Relaxed surfaces of Mg2MoWN4 (Pbcm)

Miller indices refer to the conventional cell with roughly a = 5.8 Å, b = 5.0 Å, c = 10.5 Å. A slab's termination, or an adsorbate's site, needn't be the most stable one. Unless it was free, the lattice is the bulk crystal's, which may come from another functional.

A (001) slab (8 Mg, 4 Mo, 16 N and 4 W atoms), relaxed in r2SCAN with the first 12 atoms held:
32
Lattice="5.041 0 0 0 5.821 0 0 0 25.2838" pbc="T T F"
N 4.632 0.739 11.302
N 2.088 2.194 11.296
N 4.609 3.627 11.296
N 2.112 5.082 11.302
Mg 1.26 0.724 12.642
Mg 3.781 2.179 12.642
Mg 1.26 3.642 12.642
Mg 3.781 5.097 12.642
N 2.929 0.739 13.982
N 0.432 2.194 13.988
N 2.953 3.627 13.988
N 0.409 5.082 13.982
Mg 3.746 2.026 7.575
Mg 1.225 3.795 7.575
N 2.084 2.237 8.732
N 4.605 3.584 8.732
N 4.631 0.733 8.792
N 2.111 5.088 8.792
Mo 2.934 0.714 9.993
W 0.425 2.164 10.008
W 2.945 3.657 10.008
Mo 0.413 5.107 9.993
Mo 4.606 0.739 15.273
W 2.118 2.192 15.295
W 4.638 3.629 15.295
Mo 2.085 5.082 15.273
N 0.432 2.197 16.49
N 2.953 3.624 16.49
N 2.925 0.7 16.552
N 0.405 5.121 16.552
Mg 1.245 0.859 17.7
Mg 3.765 4.962 17.7

A (001) slab (8 Mg, 4 Mo, 16 N and 4 W atoms), relaxed in r2SCAN:
32
Lattice="5.041 0 0 0 5.821 0 0 0 25.2838" pbc="T T F"
Mg 3.716 2.179 7.581
Mg 3.771 5.097 7.594
N 4.597 0.744 8.724
N 4.575 3.622 8.729
N 2.115 2.193 8.803
N 2.144 5.084 8.802
Mo 2.932 0.724 10.035
W 0.433 2.18 9.961
W 2.922 3.641 10.036
Mo 0.444 5.097 9.964
N 4.648 0.738 11.279
N 2.071 2.193 11.314
N 4.628 3.628 11.276
N 2.094 5.083 11.319
Mg 3.792 2.18 12.632
Mg 3.792 5.096 12.634
Mg 1.249 0.725 12.65
Mg 1.249 3.641 12.652
N 2.947 0.738 13.964
N 0.413 2.193 14.007
N 2.97 3.628 13.969
N 0.393 5.083 14.005
W 2.119 2.18 15.248
Mo 2.109 5.097 15.249
Mo 4.597 0.724 15.32
W 4.608 3.641 15.323
N 2.896 0.737 16.482
N 2.926 3.628 16.48
N 0.466 2.199 16.555
N 0.444 5.077 16.56
Mg 1.27 0.724 17.69
Mg 1.325 3.642 17.703

A (001) slab (8 Mg, 4 Mo, 16 N and 4 W atoms), relaxed in r2SCAN with the first 16 atoms held:
32
Lattice="5.041 0 0 0 5.821 0 0 0 23.944" pbc="T T F"
N 2.929 0.739 9.962
N 0.432 2.194 9.956
N 2.953 3.627 9.956
N 0.409 5.082 9.962
Mg 1.26 0.724 11.302
Mg 3.781 2.179 11.302
Mg 1.26 3.642 11.302
Mg 3.781 5.097 11.302
N 4.632 0.739 12.642
N 2.088 2.194 12.648
N 4.609 3.627 12.648
N 2.112 5.082 12.642
Mo 2.948 0.726 13.938
W 0.412 2.181 13.938
W 2.932 3.64 13.938
Mo 0.428 5.095 13.938
N 2.863 0.738 7.532
N 0.345 2.196 7.528
N 2.865 3.625 7.528
N 0.343 5.083 7.532
Mo 4.613 0.718 8.609
W 2.081 2.176 8.601
W 4.601 3.645 8.601
Mo 2.093 5.103 8.609
N 4.633 0.74 15.247
N 2.088 2.195 15.24
N 4.608 3.626 15.24
N 2.113 5.081 15.247
Mg 1.27 0.723 16.567
Mg 3.77 2.179 16.584
Mg 1.25 3.642 16.584
Mg 3.79 5.097 16.567

A (010) slab (24 Mg, 12 Mo, 48 N and 12 W atoms), relaxed in r2SCAN:
96
Lattice="5.821 0 0 0 10.5438 0 0 0 30.7181" pbc="T T F"
Mo 0.73 2.636 7.515
W 3.637 2.636 7.561
N 5.076 1.342 8.224
N 5.076 3.93 8.224
N 2.198 1.349 8.254
N 2.198 3.923 8.254
Mg 0.724 5.316 9.059
Mg 3.641 5.312 9.068
Mg 0.724 10.5 9.059
Mg 3.641 10.504 9.068
Mo 5.096 2.636 9.939
N 2.195 6.595 9.896
N 5.081 6.594 9.905
N 2.195 9.221 9.896
N 5.081 9.222 9.905
W 2.179 2.636 9.955
Mo 0.731 7.908 10.67
W 3.635 7.908 10.651
N 0.737 1.359 10.757
N 3.629 1.362 10.782
N 0.737 3.913 10.757
N 3.629 3.91 10.782
Mg 2.18 5.289 11.573
Mg 5.096 5.292 11.57
Mg 2.18 10.527 11.573
Mg 5.096 10.524 11.57
Mo 0.725 2.636 12.442
N 0.738 6.627 12.405
N 3.628 6.636 12.382
N 0.738 9.189 12.405
N 3.628 9.18 12.382
W 3.64 2.636 12.455
W 2.18 7.908 13.223
Mo 5.095 7.908 13.238
N 2.193 1.347 13.29
N 5.083 1.341 13.265
N 2.193 3.925 13.29
N 5.083 3.931 13.265
Mg 0.723 5.278 14.097
Mg 3.642 5.277 14.097
Mg 0.723 10.538 14.097
Mg 3.642 10.538 14.097
N 2.193 6.619 14.91
N 5.083 6.613 14.934
N 2.193 9.197 14.91
N 5.083 9.203 14.934
W 2.181 2.636 14.97
Mo 5.095 2.636 14.955
W 3.64 7.908 15.748
N 0.738 1.341 15.784
N 3.628 1.347 15.808
N 0.738 3.931 15.784
N 3.628 3.925 15.808
Mo 0.726 7.908 15.763
Mg 2.179 0.005 16.621
Mg 5.097 0.006 16.621
Mg 2.179 5.266 16.621
Mg 5.097 5.266 16.621
N 3.628 6.618 17.428
N 3.628 9.197 17.428
Mo 0.726 2.636 17.48
W 3.641 2.636 17.495
N 0.738 6.613 17.453
N 0.738 9.203 17.453
N 2.193 1.364 18.336
N 5.083 1.355 18.313
N 2.193 3.908 18.336
N 5.083 3.917 18.313
W 2.181 7.908 18.263
Mo 5.096 7.908 18.276
Mg 0.725 0.02 19.148
Mg 3.641 0.017 19.145
Mg 0.725 5.252 19.148
Mg 3.641 5.255 19.145
N 2.192 6.634 19.936
N 2.192 9.182 19.936
Mo 5.09 2.636 20.048
N 5.084 6.631 19.961
N 5.084 9.185 19.961
W 2.186 2.636 20.067
N 0.74 1.322 20.813
N 3.626 1.323 20.822
N 3.626 3.949 20.822
N 0.74 3.95 20.813
Mo 0.725 7.908 20.779
W 3.642 7.908 20.763
Mg 2.18 0.04 21.65
Mg 5.097 0.044 21.659
Mg 2.18 5.232 21.65
Mg 5.097 5.228 21.659
N 0.745 6.614 22.494
N 3.623 6.621 22.464
N 0.745 9.202 22.494
N 3.623 9.195 22.464
W 2.184 7.908 23.158
Mo 5.091 7.908 23.203

A (210) slab (40 Mg, 20 Mo, 80 N and 20 W atoms), relaxed in r2SCAN:
160
Lattice="10.5438 0 0 0 11.6417 0 0 0 28.1947" pbc="T T F"
Mo 7.908 0.723 7.533
Mo 7.908 3.648 7.534
W 7.908 6.546 7.545
W 7.908 9.456 7.548
N 6.617 5.124 8.221
N 9.199 5.124 8.221
N 6.613 8.002 8.214
N 9.203 8.002 8.214
N 6.618 10.884 8.241
N 9.198 10.884 8.241
N 6.622 2.186 8.251
N 9.194 2.186 8.251
Mg 0.041 0.728 9.054
Mg 5.231 0.728 9.054
Mg 0.032 3.64 9.056
Mg 5.24 3.64 9.056
Mg 0.042 6.551 9.068
Mg 5.23 6.551 9.068
Mg 0.052 9.457 9.065
Mg 5.22 9.457 9.065
N 1.328 2.185 9.893
N 3.944 2.185 9.893
W 7.908 2.178 9.941
N 1.32 5.08 9.892
N 3.952 5.08 9.892
N 1.316 8.002 9.899
N 3.956 8.002 9.899
N 1.324 10.928 9.898
N 3.948 10.928 9.898
Mo 7.908 5.101 9.954
Mo 7.908 8.009 9.958
W 7.908 10.904 9.955
Mo 2.636 6.553 10.649
W 2.636 0.723 10.659
W 2.636 3.649 10.653
Mo 2.636 9.448 10.655
N 6.633 0.723 10.753
N 9.183 0.723 10.753
N 6.634 3.622 10.772
N 9.182 3.622 10.772
N 6.63 6.551 10.79
N 9.186 6.551 10.79
N 6.628 9.476 10.772
N 9.187 9.476 10.772
Mg 0.022 2.181 11.569
Mg 5.25 2.181 11.569
Mg 0.018 5.095 11.566
Mg 5.254 5.095 11.566
Mg 0.012 8.006 11.572
Mg 5.259 8.006 11.572
Mg 0.018 10.912 11.575
Mg 5.253 10.912 11.575
N 1.359 0.723 12.37
N 3.913 0.723 12.37
N 1.362 3.653 12.38
N 3.91 3.653 12.38
N 1.36 6.553 12.404
N 3.912 6.553 12.404
N 1.357 9.444 12.394
N 3.915 9.444 12.394
Mo 7.908 0.734 12.457
W 7.908 3.629 12.45
W 7.908 6.542 12.451
Mo 7.908 9.467 12.458
Mo 2.636 2.176 13.218
W 2.636 5.097 13.225
W 2.636 8.011 13.224
Mo 2.636 10.911 13.218
N 6.612 2.198 13.276
N 9.204 2.198 13.276
N 6.617 5.087 13.266
N 9.198 5.087 13.266
N 6.619 7.989 13.288
N 9.197 7.989 13.288
N 6.614 10.92 13.299
N 9.202 10.92 13.299
Mg 0 0.731 14.095
Mg 5.272 0.731 14.095
Mg 0 3.635 14.1
Mg 5.272 3.635 14.1
Mg 0 6.545 14.1
Mg 5.272 6.545 14.1
Mg 0 9.462 14.095
Mg 5.272 9.462 14.095
N 1.34 2.168 14.918
N 3.932 2.168 14.918
N 1.342 5.087 14.896
N 3.93 5.087 14.896
N 1.347 8.019 14.907
N 3.925 8.019 14.907
N 1.345 10.92 14.929
N 3.927 10.92 14.929
Mo 7.908 2.19 14.976
Mo 7.908 5.096 14.977
W 7.908 7.996 14.971
W 7.908 10.91 14.97
W 2.636 0.737 15.744
Mo 2.636 3.632 15.738
Mo 2.636 6.54 15.737
W 2.636 9.466 15.744
N 6.634 0.713 15.815
N 9.182 0.713 15.815
N 6.631 3.642 15.825
N 9.185 3.642 15.825
N 6.629 6.563 15.8
N 9.187 6.563 15.8
N 6.632 9.454 15.791
N 9.184 9.454 15.791
Mg 5.294 2.184 16.625
Mg 10.522 2.184 16.625
Mg 5.29 5.095 16.62
Mg 10.525 5.095 16.62
Mg 5.284 8.002 16.623
Mg 10.531 8.002 16.623
Mg 5.29 10.912 16.628
Mg 10.526 10.912 16.628
N 1.362 0.743 17.423
N 3.91 0.743 17.423
N 1.361 3.643 17.441
N 3.911 3.643 17.441
N 1.356 6.532 17.422
N 3.915 6.532 17.422
N 1.358 9.456 17.405
N 3.914 9.456 17.405
W 7.908 0.717 17.541
W 7.908 3.642 17.535
Mo 7.908 6.559 17.54
Mo 7.908 9.454 17.546
W 2.636 5.103 18.24
Mo 2.636 7.999 18.237
Mo 2.636 10.906 18.241
W 2.636 2.188 18.254
N 6.6 2.181 18.301
N 9.216 2.181 18.301
N 6.596 5.08 18.297
N 9.22 5.08 18.297
N 6.588 8.005 18.296
N 9.228 8.005 18.296
N 6.592 10.928 18.303
N 9.224 10.928 18.303
Mg 5.304 0.726 19.138
Mg 10.512 0.726 19.138
Mg 5.313 3.638 19.141
Mg 10.503 3.638 19.141
Mg 5.324 6.551 19.129
Mg 10.492 6.551 19.129
Mg 5.314 9.457 19.127
Mg 10.502 9.457 19.127
N 1.35 2.18 19.944
N 3.922 2.18 19.944
N 1.346 5.123 19.954
N 3.926 5.123 19.954
N 1.341 8.006 19.981
N 3.931 8.006 19.981
N 1.345 10.883 19.973
N 3.927 10.883 19.973
W 2.636 6.551 20.647
W 2.636 9.461 20.65
Mo 2.636 0.718 20.661
Mo 2.636 3.643 20.661

A (102) slab (24 Mg, 12 Mo, 48 N and 12 W atoms), relaxed in r2SCAN:
96
Lattice="5.041 0 0 0 15.7069 0 0 0 25.512" pbc="T T F"
N 0.394 6.058 7.28
N 2.127 13.912 7.28
N 2.005 1.899 7.378
Mg 1.162 3.852 7.361
N 0.516 9.753 7.378
Mg 1.358 11.705 7.361
W 4.785 7.772 7.63
W 2.777 15.625 7.63
Mg 3.825 5.126 8.347
N 3.042 7.22 8.289
Mg 3.736 12.979 8.347
N 4.519 15.073 8.289
N 4.592 3.161 8.373
N 2.969 11.014 8.373
Mo 0.371 1.219 8.464
Mo 2.15 9.072 8.464
Mo 2.936 2.292 9.311
N 2.1 4.254 9.281
Mg 1.354 6.194 9.28
Mo 4.625 10.145 9.311
N 0.421 12.108 9.281
Mg 1.167 14.048 9.28
N 2.045 0.284 9.397
N 0.476 8.137 9.397
W 0.403 3.393 10.302
N 4.62 5.329 10.318
W 2.118 11.247 10.302
N 2.942 13.182 10.318
N 4.605 1.458 10.354
Mg 3.812 7.313 10.373
N 2.956 9.312 10.354
Mg 3.75 15.166 10.373
Mg 1.233 0.532 11.318
N 2.088 2.536 11.262
W 2.94 4.466 11.271
N 2.13 6.403 11.29
Mg 1.287 8.386 11.318
N 0.433 10.389 11.262
W 4.621 12.32 11.271
N 0.391 14.256 11.29
N 4.612 3.601 12.231
N 2.95 11.454 12.231
Mg 3.769 1.624 12.281
Mo 0.439 5.549 12.262
N 4.646 7.506 12.313
Mg 3.792 9.478 12.281
Mo 2.081 13.403 12.262
N 2.916 15.359 12.313
Mg 1.272 2.69 13.231
N 2.125 4.662 13.199
Mo 2.959 6.619 13.25
Mg 1.249 10.544 13.231
N 0.395 12.516 13.199
Mo 4.602 14.472 13.25
N 0.429 0.714 13.281
N 2.091 8.567 13.281
Mg 3.808 3.782 14.194
N 4.65 5.765 14.221
W 0.42 7.702 14.241
Mg 3.754 11.636 14.194
N 2.911 13.619 14.221
W 2.101 15.555 14.241
N 2.953 1.779 14.25
N 4.608 9.632 14.25
Mg 1.291 4.855 15.139
Mg 1.229 12.708 15.139
W 4.638 0.921 15.21
N 0.436 2.856 15.158
N 2.099 6.839 15.194
W 2.923 8.775 15.21
N 2.085 10.71 15.158
N 0.421 14.692 15.194
N 2.996 4.031 16.115
N 4.565 11.884 16.115
N 2.941 0.06 16.231
Mo 2.105 2.023 16.201
Mg 3.874 5.974 16.232
N 4.62 7.913 16.231
Mo 0.416 9.876 16.201
Mg 3.687 13.827 16.232
Mo 4.67 3.096 17.048
Mo 2.891 10.949 17.048
N 0.449 1.154 17.139
N 2.071 9.007 17.139
N 0.522 4.948 17.223
Mg 1.305 7.042 17.165
N 1.999 12.802 17.223
Mg 1.216 14.896 17.165
W 2.264 4.396 17.882
W 0.256 12.25 17.882
N 3.036 2.415 18.134
N 4.525 10.269 18.134
Mg 3.879 0.463 18.151
N 2.914 6.11 18.232
Mg 3.683 8.316 18.151
N 4.647 13.963 18.232
